Relaxed structures from a DFT study of interstitial C at the Lomer edge dislocation in Si (Fd-3m)

They can include metastable forms and reference structures, such as a clean host or a free molecule. Learned potentials proposed many of the starting structures, and made any amorphous part.

The defect in the dipole's cell (CSi560), relaxed in r2SCAN:
561
Lattice="19.118 -19.3038 -1.9265 19.1181 19.3038 1.9234 0 0 15.3992" pbc="T T T"
Si 19.19 -17.247 -0.002
Si 21.207 -15.865 -0.003
Si 17.381 -15.839 -0.003
Si 15.892 -11.672 -0.004
Si 19.624 -11.735 -0.005
Si 23.465 -11.733 -0.004
Si 12.128 -11.547 -0.002
Si 25.447 -10.372 -0.004
Si 14.053 -10.279 -0.004
Si 17.782 -10.311 -0.005
Si 21.549 -10.342 -0.006
Si 8.276 -6.474 0.001
Si 12.125 -6.462 -0.002
Si 15.851 -6.273 -0.004
Si 19.549 -6.182 -0.011
Si 23.42 -6.18 -0.012
Si 27.384 -6.066 -0.005
Si 31.284 -6.038 -0.001
Si 10.198 -5.236 -0.001
Si 6.492 -5.026 0
Si 13.909 -5.007 -0.002
Si 17.615 -4.775 -0.014
Si 21.426 -4.812 -0.014
Si 25.335 -4.786 -0.005
Si 33.343 -4.74 -0.001
Si 29.329 -4.579 -0.002
Si 8.993 -1.249 -0.001
Si 11.37 -1.243 -0.001
Si 23.061 -1.048 -0.011
Si 5.407 -0.766 0
Si 14.916 -0.752 -0.006
Si 1.538 -0.709 0
Si 35.903 -0.665 -0.003
Si 26.699 -0.573 0.003
Si 31.964 -0.545 -0.002
Si 21.111 -0.199 0.881
Si 20.079 2.098 1.718
Si 17.53 -3.312 1.836
Si 19.404 -1.837 1.849
Si 18.846 -18.592 1.923
Si 17.572 -14.482 1.921
Si 21.387 -14.494 1.921
Si 19.525 -13.103 1.92
Si 23.388 -13.134 1.921
Si 15.82 -12.987 1.921
Si 10.195 -9.011 1.923
Si 14.061 -8.99 1.92
Si 17.788 -8.97 1.918
Si 21.554 -8.951 1.919
Si 25.454 -8.94 1.922
Si 29.32 -8.936 1.926
Si 8.26 -7.751 1.926
Si 12.128 -7.741 1.921
Si 15.908 -7.596 1.915
Si 23.478 -7.573 1.921
Si 19.635 -7.55 1.916
Si 27.39 -7.5 1.928
Si 10.216 -3.989 1.925
Si 6.591 -3.726 1.926
Si 13.85 -3.697 1.92
Si 21.314 -3.47 1.921
Si 33.474 -3.343 1.925
Si 29.344 -3.12 1.927
Si 8.516 -2.484 1.925
Si 11.908 -2.468 1.922
Si 4.993 -2.102 1.926
Si 15.449 -2.058 1.908
Si 35.575 -2.02 1.923
Si 27.11 -1.917 1.935
Si 31.581 -1.897 1.925
Si 7.926 1.896 1.924
Si 12.411 1.908 1.928
Si 3.929 2.022 1.924
Si 24.045 2.049 1.911
Si 34.511 2.104 1.921
Si 27.597 2.465 1.918
Si 30.988 2.484 1.924
Si 10.17 3.116 1.926
Si 6.033 3.344 1.923
Si 14.28 3.379 1.935
Si 22.015 3.386 1.867
Si 18.167 3.538 1.935
Si 25.65 3.686 1.912
Si 32.912 3.728 1.922
Si 29.286 3.988 1.92
Si 8.253 7.482 1.924
Si 12.121 7.488 1.928
Si 16.017 7.589 1.932
Si 19.868 7.564 1.928
Si 23.604 7.615 1.929
Si 27.374 7.741 1.923
Si 10.19 8.925 1.925
Si 14.044 8.948 1.929
Si 17.947 8.961 1.928
Si 21.717 8.981 1.926
Si 25.449 9.003 1.927
Si 29.307 9.01 1.922
Si 23.682 12.99 1.925
Si 16.115 13.137 1.927
Si 19.978 13.107 1.926
Si 18.115 14.498 1.926
Si 21.93 14.486 1.925
Si 25.303 -3.461 1.973
Si 23.266 -2.2 2.005
Si 16.365 2.083 1.954
Si 20.651 0.745 3.688
Si 19.193 -17.247 3.848
Si 21.21 -15.865 3.846
Si 17.384 -15.838 3.847
Si 15.892 -11.671 3.845
Si 19.623 -11.735 3.845
Si 23.464 -11.732 3.846
Si 12.125 -11.549 3.845
Si 25.447 -10.372 3.849
Si 14.051 -10.28 3.842
Si 17.781 -10.309 3.843
Si 21.548 -10.342 3.845
Si 12.129 -6.463 3.844
Si 15.877 -6.24 3.812
Si 19.544 -6.179 3.838
Si 10.2 -5.239 3.848
Si 13.914 -5.007 3.84
Si 17.643 -4.722 3.787
Si 9.005 -1.243 3.847
Si 11.388 -1.241 3.848
Si 5.409 -0.766 3.85
Si 1.538 -0.709 3.85
Si 14.982 -0.743 3.84
Si 18.846 -0.653 3.846
Si 22.725 -0.691 3.802
Si 35.901 -0.664 3.847
Si 26.668 -0.555 3.845
Si 31.96 -0.541 3.848
Si 7.543 0.544 3.849
Si 12.836 0.555 3.846
Si 3.601 0.668 3.849
Si 24.521 0.747 3.845
Si 34.093 0.769 3.847
Si 28.114 1.243 3.847
Si 30.497 1.245 3.847
Si 6.161 4.741 3.849
Si 21.869 4.759 3.819
Si 25.583 4.998 3.837
Si 33.009 5.029 3.846
Si 29.301 5.238 3.844
Si 23.636 6.261 3.827
Si 27.369 6.456 3.842
Si 31.224 6.477 3.843
Si 23.612 11.676 3.85
Si 20.313 17.25 3.849
Si 8.277 -6.478 3.852
Si 23.421 -6.181 3.854
Si 27.394 -6.078 3.872
Si 31.285 -6.037 3.853
Si 6.493 -5.028 3.851
Si 21.422 -4.817 3.855
Si 25.352 -4.809 3.896
Si 33.344 -4.74 3.851
Si 29.33 -4.58 3.856
Si 16.776 0.705 3.853
Si 10.179 4.576 3.852
Si 14.187 4.763 3.863
Si 18.064 4.849 3.882
Si 8.221 6.037 3.85
Si 12.134 6.048 3.857
Si 16.074 6.196 3.865
Si 19.955 6.194 3.851
Si 17.954 10.348 3.854
Si 21.722 10.315 3.852
Si 25.454 10.287 3.851
Si 14.055 10.376 3.856
Si 16.038 11.736 3.853
Si 19.879 11.74 3.852
Si 12.133 11.822 3.854
Si 22.122 15.841 3.85
Si 18.297 15.868 3.851
Si 15.916 -7.577 5.743
Si 20.283 2.044 5.725
Si 18.846 -18.591 5.773
Si 17.574 -14.481 5.771
Si 21.388 -14.494 5.771
Si 19.526 -13.102 5.77
Si 23.39 -13.136 5.771
Si 15.822 -12.985 5.77
Si 10.193 -9.015 5.771
Si 14.068 -8.978 5.756
Si 17.784 -8.969 5.766
Si 21.55 -8.951 5.769
Si 25.454 -8.942 5.776
Si 29.323 -8.939 5.783
Si 8.251 -7.764 5.772
Si 12.127 -7.742 5.768
Si 23.476 -7.578 5.777
Si 19.628 -7.55 5.765
Si 27.394 -7.508 5.79
Si 10.197 -3.991 5.772
Si 6.584 -3.723 5.773
Si 13.814 -3.71 5.768
Si 17.407 -3.428 5.751
Si 21.223 -3.429 5.766
Si 25.173 -3.351 5.774
Si 33.465 -3.34 5.774
Si 29.317 -3.11 5.775
Si 8.507 -2.478 5.771
Si 11.885 -2.475 5.772
Si 4.986 -2.1 5.775
Si 15.408 -2.082 5.761
Si 19.214 -2.02 5.753
Si 23.06 -2.013 5.761
Si 35.569 -2.018 5.773
Si 27.061 -1.897 5.775
Si 31.569 -1.893 5.773
Si 7.933 1.895 5.774
Si 12.442 1.901 5.774
Si 3.933 2.022 5.774
Si 16.438 2.045 5.78
Si 24.082 2.085 5.767
Si 34.516 2.104 5.771
Si 27.615 2.479 5.772
Si 30.995 2.48 5.771
Si 10.186 3.112 5.774
Si 6.038 3.342 5.773
Si 14.331 3.355 5.779
Si 22.089 3.446 5.772
Si 18.282 3.453 5.782
Si 25.683 3.708 5.77
Si 32.917 3.726 5.771
Si 29.305 3.995 5.772
Si 8.253 7.482 5.776
Si 12.123 7.489 5.782
Si 16.022 7.584 5.79
Si 19.873 7.558 5.779
Si 23.59 7.587 5.759
Si 27.37 7.735 5.767
Si 10.191 8.925 5.78
Si 14.047 8.945 5.784
Si 17.95 8.956 5.779
Si 21.719 8.975 5.774
Si 25.437 8.984 5.765
Si 29.303 9.007 5.768
Si 23.683 12.988 5.776
Si 16.116 13.137 5.778
Si 19.979 13.106 5.777
Si 18.117 14.497 5.776
Si 21.932 14.484 5.775
Si 19.193 -17.247 7.697
Si 21.21 -15.865 7.696
Si 17.385 -15.838 7.696
Si 15.89 -11.67 7.694
Si 19.621 -11.733 7.694
Si 23.463 -11.733 7.695
Si 12.135 -11.538 7.695
Si 25.446 -10.375 7.698
Si 14.061 -10.263 7.69
Si 17.778 -10.307 7.692
Si 21.546 -10.343 7.694
Si 8.27 -6.481 7.694
Si 12.117 -6.467 7.694
Si 15.836 -6.29 7.687
Si 19.531 -6.183 7.69
Si 23.398 -6.166 7.695
Si 27.356 -6.04 7.699
Si 31.274 -6.031 7.699
Si 10.19 -5.242 7.694
Si 6.49 -5.027 7.697
Si 13.9 -5.014 7.693
Si 17.585 -4.793 7.68
Si 21.398 -4.8 7.692
Si 25.292 -4.743 7.698
Si 33.338 -4.738 7.698
Si 29.314 -4.571 7.699
Si 9.001 -1.244 7.697
Si 11.383 -1.242 7.697
Si 5.408 -0.767 7.699
Si 14.976 -0.754 7.691
Si 1.537 -0.709 7.699
Si 18.85 -0.695 7.686
Si 22.711 -0.668 7.698
Si 35.901 -0.664 7.697
Si 26.659 -0.545 7.698
Si 31.959 -0.541 7.698
Si 7.542 0.543 7.698
Si 12.838 0.549 7.696
Si 3.6 0.668 7.699
Si 16.782 0.681 7.696
Si 20.652 0.724 7.708
Si 24.52 0.762 7.699
Si 34.094 0.77 7.696
Si 28.116 1.245 7.697
Si 30.499 1.247 7.697
Si 10.188 4.573 7.699
Si 6.164 4.74 7.698
Si 14.21 4.748 7.703
Si 18.106 4.808 7.713
Si 21.914 4.801 7.703
Si 25.598 5.012 7.697
Si 33.012 5.029 7.695
Si 29.312 5.243 7.698
Si 8.226 6.034 7.699
Si 12.15 6.037 7.701
Si 16.104 6.172 7.709
Si 19.971 6.192 7.706
Si 23.667 6.295 7.702
Si 27.382 6.464 7.697
Si 31.232 6.483 7.696
Si 17.956 10.345 7.705
Si 21.725 10.309 7.702
Si 25.444 10.266 7.698
Si 14.056 10.376 7.706
Si 16.04 11.734 7.703
Si 19.882 11.735 7.702
Si 23.613 11.672 7.7
Si 12.133 11.822 7.705
Si 22.117 15.842 7.699
Si 18.292 15.869 7.7
Si 20.309 17.251 7.698
Si 18.846 -18.592 9.622
Si 17.572 -14.48 9.621
Si 21.387 -14.494 9.621
Si 19.524 -13.102 9.619
Si 23.389 -13.136 9.62
Si 15.821 -12.984 9.62
Si 10.194 -9.012 9.623
Si 14.062 -8.986 9.624
Si 17.781 -8.973 9.619
Si 21.547 -8.951 9.618
Si 25.449 -8.938 9.619
Si 29.319 -8.937 9.615
Si 8.259 -7.751 9.623
Si 12.126 -7.741 9.621
Si 15.907 -7.59 9.626
Si 19.625 -7.552 9.615
Si 23.468 -7.571 9.618
Si 27.388 -7.503 9.61
Si 10.191 -3.995 9.62
Si 6.582 -3.725 9.623
Si 13.807 -3.713 9.619
Si 17.395 -3.439 9.612
Si 21.215 -3.434 9.618
Si 25.168 -3.349 9.623
Si 33.463 -3.34 9.623
Si 29.314 -3.11 9.622
Si 8.503 -2.479 9.621
Si 11.879 -2.478 9.621
Si 4.985 -2.101 9.624
Si 15.401 -2.085 9.618
Si 19.205 -2.037 9.607
Si 23.052 -2.019 9.626
Si 35.569 -2.019 9.622
Si 27.058 -1.897 9.622
Si 31.568 -1.893 9.622
Si 7.934 1.894 9.623
Si 12.442 1.9 9.62
Si 3.933 2.021 9.623
Si 16.444 2.032 9.623
Si 24.097 2.088 9.632
Si 34.517 2.104 9.621
Si 27.62 2.479 9.623
Si 30.998 2.48 9.622
Si 10.187 3.111 9.622
Si 6.038 3.342 9.623
Si 14.335 3.349 9.624
Si 18.292 3.438 9.642
Si 22.11 3.452 9.638
Si 25.692 3.713 9.626
Si 32.919 3.727 9.621
Si 29.309 3.996 9.623
Si 8.255 7.48 9.624
Si 12.129 7.482 9.624
Si 16.03 7.575 9.629
Si 19.876 7.555 9.633
Si 23.595 7.588 9.643
Si 27.373 7.735 9.626
Si 10.198 8.915 9.625
Si 14.053 8.939 9.627
Si 17.954 8.953 9.63
Si 21.722 8.974 9.63
Si 25.44 8.986 9.633
Si 29.306 9.009 9.622
Si 23.681 12.989 9.622
Si 16.112 13.139 9.626
Si 19.976 13.107 9.624
Si 18.113 14.498 9.624
Si 21.929 14.484 9.623
Si 20.311 2.043 9.692
Si 19.192 -17.247 11.547
Si 21.208 -15.865 11.546
Si 17.383 -15.838 11.546
Si 15.891 -11.672 11.546
Si 19.623 -11.735 11.545
Si 23.464 -11.733 11.544
Si 12.128 -11.547 11.548
Si 25.447 -10.374 11.542
Si 10.189 -10.292 11.549
Si 14.053 -10.278 11.547
Si 17.781 -10.309 11.545
Si 21.548 -10.343 11.542
Si 8.273 -6.476 11.549
Si 12.119 -6.466 11.547
Si 19.529 -6.185 11.542
Si 23.401 -6.17 11.543
Si 27.38 -6.069 11.529
Si 31.28 -6.036 11.546
Si 10.194 -5.238 11.548
Si 6.49 -5.026 11.548
Si 13.902 -5.012 11.547
Si 21.392 -4.803 11.544
Si 25.33 -4.794 11.513
Si 33.34 -4.739 11.547
Si 29.322 -4.578 11.542
Si 8.999 -1.246 11.547
Si 11.38 -1.244 11.545
Si 5.407 -0.767 11.548
Si 14.968 -0.751 11.544
Si 1.537 -0.709 11.549
Si 18.836 -0.694 11.527
Si 35.901 -0.665 11.546
Si 26.667 -0.551 11.55
Si 31.96 -0.542 11.547
Si 7.54 0.543 11.547
Si 12.83 0.552 11.546
Si 3.6 0.667 11.548
Si 34.094 0.77 11.545
Si 28.118 1.243 11.547
Si 30.501 1.246 11.548
Si 10.183 4.574 11.546
Si 6.162 4.74 11.547
Si 14.197 4.757 11.541
Si 33.012 5.031 11.545
Si 29.309 5.243 11.548
Si 8.224 6.033 11.547
Si 12.142 6.042 11.546
Si 31.231 6.485 11.543
Si 25.454 10.287 11.547
Si 14.053 10.378 11.547
Si 16.037 11.736 11.55
Si 19.879 11.74 11.55
Si 23.612 11.677 11.548
Si 12.129 11.824 11.546
Si 22.116 15.842 11.548
Si 18.291 15.869 11.549
Si 20.308 17.25 11.548
Si 15.85 -6.267 11.557
Si 17.605 -4.759 11.561
Si 22.723 -0.683 11.57
Si 16.768 0.689 11.553
Si 24.524 0.753 11.557
Si 18.093 4.813 11.56
Si 21.885 4.755 11.594
Si 25.592 5 11.562
Si 16.095 6.176 11.553
Si 19.965 6.185 11.561
Si 23.646 6.263 11.577
Si 27.376 6.459 11.554
Si 17.954 10.349 11.551
Si 21.722 10.316 11.55
Si 20.64 0.715 11.689
Si 25.25 -3.433 13.433
Si 23.173 -2.173 13.37
Si 18.846 -18.592 13.472
Si 17.572 -14.482 13.471
Si 21.387 -14.494 13.471
Si 19.525 -13.103 13.47
Si 23.388 -13.135 13.47
Si 15.821 -12.986 13.471
Si 10.195 -9.01 13.474
Si 14.061 -8.99 13.472
Si 17.786 -8.972 13.47
Si 21.554 -8.953 13.467
Si 25.456 -8.943 13.467
Si 29.32 -8.936 13.469
Si 8.259 -7.751 13.475
Si 12.128 -7.74 13.473
Si 15.907 -7.596 13.473
Si 19.633 -7.554 13.466
Si 23.48 -7.577 13.463
Si 27.39 -7.501 13.465
Si 10.198 -3.991 13.473
Si 6.582 -3.725 13.473
Si 13.814 -3.709 13.471
Si 17.435 -3.377 13.496
Si 21.224 -3.426 13.47
Si 33.468 -3.342 13.473
Si 29.329 -3.119 13.47
Si 8.504 -2.481 13.471
Si 11.885 -2.471 13.472
Si 4.986 -2.1 13.474
Si 15.402 -2.072 13.472
Si 35.571 -2.019 13.472
Si 19.237 -1.921 13.503
Si 27.085 -1.913 13.465
Si 31.574 -1.895 13.471
Si 7.928 1.895 13.472
Si 12.42 1.906 13.467
Si 3.93 2.021 13.473
Si 16.39 2.078 13.454
Si 24.071 2.053 13.499
Si 34.514 2.104 13.47
Si 27.613 2.47 13.476
Si 30.996 2.483 13.471
Si 10.175 3.115 13.471
Si 6.034 3.342 13.472
Si 14.297 3.374 13.467
Si 22.051 3.382 13.549
Si 18.251 3.464 13.496
Si 25.67 3.688 13.486
Si 32.917 3.729 13.47
Si 29.3 3.992 13.473
Si 8.253 7.481 13.47
Si 12.122 7.488 13.471
Si 16.016 7.591 13.468
Si 19.871 7.563 13.478
Si 23.604 7.615 13.476
Si 27.375 7.742 13.475
Si 10.19 8.924 13.47
Si 14.043 8.948 13.47
Si 17.948 8.96 13.475
Si 21.718 8.981 13.476
Si 25.45 9.003 13.473
Si 23.68 12.99 13.473
Si 16.113 13.138 13.475
Si 19.976 13.108 13.475
Si 18.113 14.498 13.474
Si 21.928 14.486 13.474
Si 20.195 2.001 13.732
Si 18.766 -0.342 15.282
Si 7.539 0.544 15.398
Si 12.799 0.564 15.397
Si 3.6 0.667 15.399
Si 24.553 0.71 15.407
Si 16.628 0.769 15.407
Si 34.095 0.768 15.395
C 20.042 1.089 15.426
Si 28.132 1.235 15.397
Si 30.51 1.247 15.397
Si 10.178 4.575 15.398
Si 6.16 4.741 15.397
Si 14.186 4.763 15.399
Si 21.917 4.824 15.406
Si 18.047 4.863 15.392
Si 25.594 5.009 15.399
Si 33.011 5.029 15.396
Si 29.307 5.24 15.397
Si 8.221 6.036 15.397
Si 12.133 6.047 15.399
Si 16.065 6.207 15.396
Si 19.955 6.197 15.403
Si 23.674 6.31 15.402
Si 27.379 6.462 15.398
Si 31.229 6.479 15.396
Si 17.953 10.349 15.401
Si 21.721 10.318 15.401
Si 25.453 10.287 15.4
Si 14.054 10.376 15.399
Si 16.037 11.737 15.4
Si 19.878 11.741 15.4
Si 23.612 11.678 15.399
Si 12.132 11.822 15.398
Si 22.118 15.842 15.399
Si 18.293 15.868 15.399
Si 20.309 17.25 15.398
